Relaxed structures from a DFT study of an ordered alloy with P on 1 of 8 N sites in AlN (P63mc); wurtzite structure, neutral Al8N7P cell of symmetry P3m1, in tension along [0001]

They can include metastable forms, forms that only their symmetry keeps from distorting, and reference structures, such as a clean host or a free molecule. Many lattices were held, and may come from another functional.

The crystal with its guest (Al8N7P), relaxed in r2SCAN with its tensile strain held at 1% and its other strains free:
{"group": "P3m1", "cell": {"a": 6.396, "c": 5.173}, "sites": [["Al", "1b", "1/3", "2/3", 0.0818], ["Al", "1c", "2/3", "1/3", 0.4936], ["Al", "3d", 0.1486, 0.2972, 0.4869], ["Al", "3d", 0.3332, 0.1666, 0.9919], ["N", "1c", "2/3", "1/3", 0.1134], ["N", "3d", 0.1594, 0.3189, 0.1228], ["N", "3d", 0.334, 0.167, 0.6178], ["P", "1b", "1/3", "2/3", 0.6367]]}

The crystal with its guest (Al8N7P), relaxed in r2SCAN with its tensile strain held at 2.5% and its other strains free:
{"group": "P3m1", "cell": {"a": 6.38, "c": 5.25}, "sites": [["Al", "1a", 0, 0, 0.4931], ["Al", "1c", "2/3", "1/3", 0.0781], ["Al", "3d", 0.0355, 0.5178, 0.4857], ["Al", "3d", 0.1668, 0.3336, 0.9909], ["N", "1a", 0, 0, 0.1142], ["N", "3d", 0.0141, 0.5071, 0.1245], ["N", "3d", 0.1665, 0.333, 0.6188], ["P", "1c", "2/3", "1/3", 0.6388]]}

The crystal with its guest (Al8N7P), relaxed in r2SCAN with its tensile strain held at 5% and its other strains free:
{"group": "P3m1", "cell": {"a": 6.355, "c": 5.378}, "sites": [["Al", "1a", 0, 0, 0.4931], ["Al", "1c", "2/3", "1/3", 0.0724], ["Al", "3d", 0.0345, 0.5173, 0.4841], ["Al", "3d", 0.1668, 0.3336, 0.99], ["N", "1a", 0, 0, 0.1146], ["N", "3d", 0.0135, 0.5067, 0.1271], ["N", "3d", 0.1667, 0.3334, 0.6196], ["P", "1c", "2/3", "1/3", 0.6419]]}

The crystal with its guest (Al8N7P), relaxed in r2SCAN with its tensile strain held at 7.5% and its other strains free:
{"group": "P3m1", "cell": {"a": 6.336, "c": 5.506}, "sites": [["Al", "1a", 0, 0, 0.505], ["Al", "1c", "2/3", "1/3", 0.9319], ["Al", "3d", 0.0335, 0.5167, 0.5172], ["Al", "3d", 0.1668, 0.3336, 0.0102], ["N", "1a", 0, 0, 0.8865], ["N", "3d", 0.0129, 0.5064, 0.8712], ["N", "3d", 0.1669, 0.3338, 0.3808], ["P", "1c", "2/3", "1/3", 0.3547]]}

The crystal with its guest (Al8N7P), relaxed in r2SCAN with its tensile strain held at 10% and its other strains free:
{"group": "P3m1", "cell": {"a": 6.321, "c": 5.634}, "sites": [["Al", "1a", 0, 0, 0.9356], ["Al", "1b", "1/3", "2/3", 0.5004], ["Al", "3d", 0.3657, 0.1828, 0.5182], ["Al", "3d", 0.5001, 0.0003, 0.0085], ["N", "1b", "1/3", "2/3", 0.8903], ["N", "3d", 0.3454, 0.1727, 0.87], ["N", "3d", 0.5005, 0.001, 0.3825], ["P", "1a", 0, 0, 0.3521]]}

The crystal with its guest (Al8N7P), relaxed in r2SCAN with its tensile strain held at 12.5% and its other strains free:
{"group": "P3m1", "cell": {"a": 6.311, "c": 5.762}, "sites": [["Al", "1a", 0, 0, 0.5111], ["Al", "1c", "2/3", "1/3", 0.0612], ["Al", "3d", 0.0309, 0.5155, 0.4808], ["Al", "3d", 0.1669, 0.3339, 0.9953], ["N", "1a", 0, 0, 0.0998], ["N", "3d", 0.0111, 0.5056, 0.1309], ["N", "3d", 0.1677, 0.3354, 0.6134], ["P", "1c", "2/3", "1/3", 0.6508]]}

The crystal with its guest (Al8N7P), relaxed in r2SCAN with its tensile strain held at 12.81% and its other strains free:
{"group": "P3m1", "cell": {"a": 6.31, "c": 5.778}, "sites": [["Al", "1a", 0, 0, 0.0608], ["Al", "1b", "1/3", "2/3", 0.5149], ["Al", "3d", 0.364, 0.182, 0.4805], ["Al", "3d", 0.5003, 0.0006, 0.9961], ["N", "1b", "1/3", "2/3", 0.0966], ["N", "3d", 0.3443, 0.1722, 0.131], ["N", "3d", 0.5012, 0.0025, 0.6126], ["P", "1a", 0, 0, 0.6511]]}

The crystal with its guest (Al8N7P), relaxed in r2SCAN with its tensile strain held at 11.25% and its other strains free:
{"group": "P3m1", "cell": {"a": 6.315, "c": 5.698}, "sites": [["Al", "1a", 0, 0, 0.0629], ["Al", "1b", "1/3", "2/3", 0.5033], ["Al", "3d", 0.365, 0.1825, 0.4814], ["Al", "3d", 0.5002, 0.0004, 0.9928], ["N", "1b", "1/3", "2/3", 0.1063], ["N", "3d", 0.345, 0.1725, 0.1305], ["N", "3d", 0.5007, 0.0014, 0.6161], ["P", "1a", 0, 0, 0.6494]]}

The crystal with its guest (Al8N7P), relaxed in r2SCAN with its tensile strain held at 11.87% and its other strains free:
{"group": "P3m1", "cell": {"a": 6.312, "c": 5.73}, "sites": [["Al", "1a", 0, 0, 0.0624], ["Al", "1b", "1/3", "2/3", 0.5118], ["Al", "3d", 0.3645, 0.1822, 0.4806], ["Al", "3d", 0.5003, 0.0005, 0.9933], ["N", "1b", "1/3", "2/3", 0.0992], ["N", "3d", 0.3448, 0.1724, 0.1308], ["N", "3d", 0.5012, 0.0023, 0.6156], ["P", "1a", 0, 0, 0.65]]}

The crystal with its guest (Al8N7P), relaxed in PBEsol with its tensile strain held at 1% and its other strains free:
{"group": "P3m1", "cell": {"a": 6.408, "c": 5.182}, "sites": [["Al", "1a", 0, 0, 0.0845], ["Al", "1b", "1/3", "2/3", 0.4932], ["Al", "3d", 0.0001, 0.5001, 0.9915], ["Al", "3d", 0.3698, 0.1849, 0.4868], ["N", "1b", "1/3", "2/3", 0.1133], ["N", "3d", 0.0014, 0.5007, 0.6178], ["N", "3d", 0.348, 0.174, 0.1222], ["P", "1a", 0, 0, 0.6383]]}

The crystal with its guest (Al8N7P), relaxed in PBEsol with its tensile strain held at 2.5% and its other strains free:
{"group": "P3m1", "cell": {"a": 6.39, "c": 5.259}, "sites": [["Al", "1b", "1/3", "2/3", 0.081], ["Al", "1c", "2/3", "1/3", 0.4924], ["Al", "3d", 0.1487, 0.2974, 0.4855], ["Al", "3d", 0.3333, 0.1667, 0.9903], ["N", "1c", "2/3", "1/3", 0.114], ["N", "3d", 0.1595, 0.3189, 0.124], ["N", "3d", 0.3345, 0.1672, 0.6188], ["P", "1b", "1/3", "2/3", 0.6406]]}

The crystal with its guest (Al8N7P), relaxed in PBEsol with its tensile strain held at 5% and its other strains free:
{"group": "P3m1", "cell": {"a": 6.364, "c": 5.388}, "sites": [["Al", "1a", 0, 0, 0.9245], ["Al", "1b", "1/3", "2/3", 0.5076], ["Al", "3d", 0.3682, 0.1841, 0.5164], ["Al", "3d", 0.5, 0, 0.011], ["N", "1b", "1/3", "2/3", 0.8853], ["N", "3d", 0.0006, 0.5003, 0.3802], ["N", "3d", 0.3473, 0.1736, 0.8734], ["P", "1a", 0, 0, 0.3559]]}

The crystal with its guest (Al8N7P), relaxed in PBEsol with its tensile strain held at 7.5% and its other strains free:
{"group": "P3m1", "cell": {"a": 6.342, "c": 5.516}, "sites": [["Al", "1a", 0, 0, 0.4931], ["Al", "1c", "2/3", "1/3", 0.0713], ["Al", "3d", 0.0337, 0.5169, 0.4822], ["Al", "3d", 0.1667, 0.3335, 0.9886], ["N", "1a", 0, 0, 0.1135], ["N", "3d", 0.0134, 0.5067, 0.1287], ["N", "3d", 0.1665, 0.333, 0.62], ["P", "1c", "2/3", "1/3", 0.6477]]}

The crystal with its guest (Al8N7P), relaxed in PBEsol with its tensile strain held at 10% and its other strains free:
{"group": "P3m1", "cell": {"a": 6.326, "c": 5.644}, "sites": [["Al", "1a", 0, 0, 0.0674], ["Al", "1b", "1/3", "2/3", 0.4966], ["Al", "3d", 0.3658, 0.1829, 0.4811], ["Al", "3d", 0.5, 0, 0.9893], ["N", "1b", "1/3", "2/3", 0.1117], ["N", "3d", 0.3461, 0.173, 0.13], ["N", "3d", 0.5002, 0.0004, 0.619], ["P", "1a", 0, 0, 0.6498]]}

The crystal with its guest (Al8N7P), relaxed in PBEsol with its tensile strain held at 13.13% and its other strains free:
{"group": "P3m1", "cell": {"a": 6.311, "c": 5.805}, "sites": [["Al", "1a", 0, 0, 0.5105], ["Al", "1c", "2/3", "1/3", 0.0627], ["Al", "3d", 0.0307, 0.5154, 0.4797], ["Al", "3d", 0.1669, 0.3338, 0.994], ["N", "1a", 0, 0, 0.0997], ["N", "3d", 0.0115, 0.5058, 0.1315], ["N", "3d", 0.1676, 0.3352, 0.614], ["P", "1c", "2/3", "1/3", 0.6533]]}

The crystal with its guest (Al8N7P), relaxed in PBEsol with its tensile strain held at 13.44% and its other strains free:
{"group": "P3m1", "cell": {"a": 6.311, "c": 5.821}, "sites": [["Al", "1a", 0, 0, 0.0626], ["Al", "1b", "1/3", "2/3", 0.5142], ["Al", "3d", 0.3638, 0.1819, 0.4794], ["Al", "3d", 0.5003, 0.0006, 0.9945], ["N", "1b", "1/3", "2/3", 0.0966], ["N", "3d", 0.3448, 0.1724, 0.1317], ["N", "3d", 0.5012, 0.0023, 0.6133], ["P", "1a", 0, 0, 0.654]]}

The crystal with its guest (Al8N7P), relaxed in PBEsol with its tensile strain held at 12.81% and its other strains free:
{"group": "P3m1", "cell": {"a": 6.313, "c": 5.788}, "sites": [["Al", "1a", 0, 0, 0.4844], ["Al", "1c", "2/3", "1/3", 0.936], ["Al", "3d", 0.0308, 0.5154, 0.5207], ["Al", "3d", 0.1669, 0.3339, 0.0077], ["N", "1a", 0, 0, 0.9042], ["N", "3d", 0.0119, 0.5059, 0.8688], ["N", "3d", 0.168, 0.336, 0.3842], ["P", "1c", "2/3", "1/3", 0.3469]]}

The crystal with its guest (Al8N7P), relaxed in PBEsol with its tensile strain held at 12.05% and its other strains free:
{"group": "P3m1", "cell": {"a": 6.316, "c": 5.749}, "sites": [["Al", "1a", 0, 0, 0.5059], ["Al", "1c", "2/3", "1/3", 0.0653], ["Al", "3d", 0.0317, 0.5158, 0.4799], ["Al", "3d", 0.1668, 0.3336, 0.9912], ["N", "1a", 0, 0, 0.1036], ["N", "3d", 0.0122, 0.5061, 0.1305], ["N", "3d", 0.1675, 0.335, 0.6172], ["P", "1c", "2/3", "1/3", 0.6526]]}

The crystal with its guest (Al8N7P), relaxed in PBEsol with its tensile strain held at 12.5% and its other strains free:
{"group": "P3m1", "cell": {"a": 6.314, "c": 5.772}, "sites": [["Al", "1b", "1/3", "2/3", 0.0644], ["Al", "1c", "2/3", "1/3", 0.5117], ["Al", "3d", 0.1512, 0.3023, 0.4796], ["Al", "3d", 0.3329, 0.1665, 0.9918], ["N", "1c", "2/3", "1/3", 0.099], ["N", "3d", 0.1607, 0.3214, 0.1311], ["N", "3d", 0.3311, 0.1656, 0.6163], ["P", "1b", "1/3", "2/3", 0.6529]]}

The crystal with its guest (Al8N7P), relaxed in RPBE with its tensile strain held at 1% and its other strains free:
{"group": "P3m1", "cell": {"a": 6.478, "c": 5.245}, "sites": [["Al", "1b", "1/3", "2/3", 0.0804], ["Al", "1c", "2/3", "1/3", 0.4935], ["Al", "3d", 0.1487, 0.2973, 0.487], ["Al", "3d", 0.3331, 0.1666, 0.992], ["N", "1c", "2/3", "1/3", 0.1136], ["N", "3d", 0.1595, 0.3191, 0.1228], ["N", "3d", 0.3342, 0.1671, 0.6182], ["P", "1b", "1/3", "2/3", 0.6366]]}

The crystal with its guest (Al8N7P), relaxed in RPBE with its tensile strain held at 2.5% and its other strains free:
{"group": "P3m1", "cell": {"a": 6.462, "c": 5.323}, "sites": [["Al", "1b", "1/3", "2/3", 0.0772], ["Al", "1c", "2/3", "1/3", 0.4929], ["Al", "3d", 0.1489, 0.2979, 0.4858], ["Al", "3d", 0.3331, 0.1665, 0.9909], ["N", "1c", "2/3", "1/3", 0.1142], ["N", "3d", 0.1597, 0.3194, 0.1245], ["N", "3d", 0.334, 0.167, 0.619], ["P", "1b", "1/3", "2/3", 0.6389]]}

The crystal with its guest (Al8N7P), relaxed in RPBE with its tensile strain held at 5% and its other strains free:
{"group": "P3m1", "cell": {"a": 6.438, "c": 5.453}, "sites": [["Al", "1a", 0, 0, 0.0721], ["Al", "1b", "1/3", "2/3", 0.493], ["Al", "3d", 0.3678, 0.1839, 0.4841], ["Al", "3d", 0.5001, 0.0003, 0.9903], ["N", "1b", "1/3", "2/3", 0.1142], ["N", "3d", 0.0002, 0.5001, 0.6198], ["N", "3d", 0.3466, 0.1733, 0.1266], ["P", "1a", 0, 0, 0.6422]]}

The crystal with its guest (Al8N7P), relaxed in RPBE with its tensile strain held at 7.5% and its other strains free:
{"group": "P3m1", "cell": {"a": 6.419, "c": 5.583}, "sites": [["Al", "1b", "1/3", "2/3", 0.068], ["Al", "1c", "2/3", "1/3", 0.4949], ["Al", "3d", 0.1499, 0.2998, 0.483], ["Al", "3d", 0.333, 0.1665, 0.9903], ["N", "1c", "2/3", "1/3", 0.1131], ["N", "3d", 0.1603, 0.3207, 0.1284], ["N", "3d", 0.3332, 0.1666, 0.6193], ["P", "1b", "1/3", "2/3", 0.6452]]}

The crystal with its guest (Al8N7P), relaxed in RPBE with its tensile strain held at 10% and its other strains free:
{"group": "P3m1", "cell": {"a": 6.405, "c": 5.713}, "sites": [["Al", "1a", 0, 0, 0.0645], ["Al", "1b", "1/3", "2/3", 0.5003], ["Al", "3d", 0.3656, 0.1828, 0.4822], ["Al", "3d", 0.5001, 0.0002, 0.9923], ["N", "1b", "1/3", "2/3", 0.1088], ["N", "3d", 0.3453, 0.1726, 0.1293], ["N", "3d", 0.5004, 0.0008, 0.617], ["P", "1a", 0, 0, 0.648]]}

The crystal with its guest (Al8N7P), relaxed in RPBE with its tensile strain held at 8.75% and its other strains free:
{"group": "P3m1", "cell": {"a": 6.411, "c": 5.648}, "sites": [["Al", "1a", 0, 0, 0.0657], ["Al", "1b", "1/3", "2/3", 0.4978], ["Al", "3d", 0.3662, 0.1831, 0.4825], ["Al", "3d", 0.5001, 0.0002, 0.9913], ["N", "1b", "1/3", "2/3", 0.1109], ["N", "3d", 0.3456, 0.1728, 0.129], ["N", "3d", 0.5003, 0.0005, 0.6183], ["P", "1a", 0, 0, 0.6462]]}

The crystal with its guest (Al8N7P), relaxed in RPBE with its tensile strain held at 11.87% and its other strains free:
{"group": "P3m1", "cell": {"a": 6.396, "c": 5.81}, "sites": [["Al", "1b", "1/3", "2/3", 0.0616], ["Al", "1c", "2/3", "1/3", 0.5123], ["Al", "3d", 0.1511, 0.3023, 0.4809], ["Al", "3d", 0.3331, 0.1665, 0.9954], ["N", "1c", "2/3", "1/3", 0.0992], ["N", "3d", 0.1611, 0.3222, 0.1304], ["N", "3d", 0.3314, 0.1657, 0.6137], ["P", "1b", "1/3", "2/3", 0.6498]]}

The crystal with its guest (Al8N7P), relaxed in RPBE with its tensile strain held at 12.18% and its other strains free:
{"group": "P3m1", "cell": {"a": 6.395, "c": 5.826}, "sites": [["Al", "1b", "1/3", "2/3", 0.0611], ["Al", "1c", "2/3", "1/3", 0.5167], ["Al", "3d", 0.1512, 0.3025, 0.4806], ["Al", "3d", 0.333, 0.1665, 0.9959], ["N", "1c", "2/3", "1/3", 0.0955], ["N", "3d", 0.1612, 0.3223, 0.1305], ["N", "3d", 0.331, 0.1655, 0.6132], ["P", "1b", "1/3", "2/3", 0.6498]]}

The crystal with its guest (Al8N7P), relaxed in RPBE with its tensile strain held at 11.56% and its other strains free:
{"group": "P3m1", "cell": {"a": 6.397, "c": 5.794}, "sites": [["Al", "1a", 0, 0, 0.0619], ["Al", "1b", "1/3", "2/3", 0.5162], ["Al", "3d", 0.3647, 0.1823, 0.4808], ["Al", "3d", 0.5002, 0.0004, 0.994], ["N", "1b", "1/3", "2/3", 0.0958], ["N", "3d", 0.3447, 0.1724, 0.13], ["N", "3d", 0.5012, 0.0024, 0.6155], ["P", "1a", 0, 0, 0.6491]]}

The crystal with its guest (Al8N7P), relaxed in RPBE with its tensile strain held at 11.25% and its other strains free:
{"group": "P3m1", "cell": {"a": 6.398, "c": 5.778}, "sites": [["Al", "1a", 0, 0, 0.0626], ["Al", "1b", "1/3", "2/3", 0.512], ["Al", "3d", 0.3648, 0.1824, 0.4811], ["Al", "3d", 0.5002, 0.0003, 0.9935], ["N", "1b", "1/3", "2/3", 0.0993], ["N", "3d", 0.3448, 0.1724, 0.13], ["N", "3d", 0.501, 0.002, 0.6158], ["P", "1a", 0, 0, 0.6489]]}
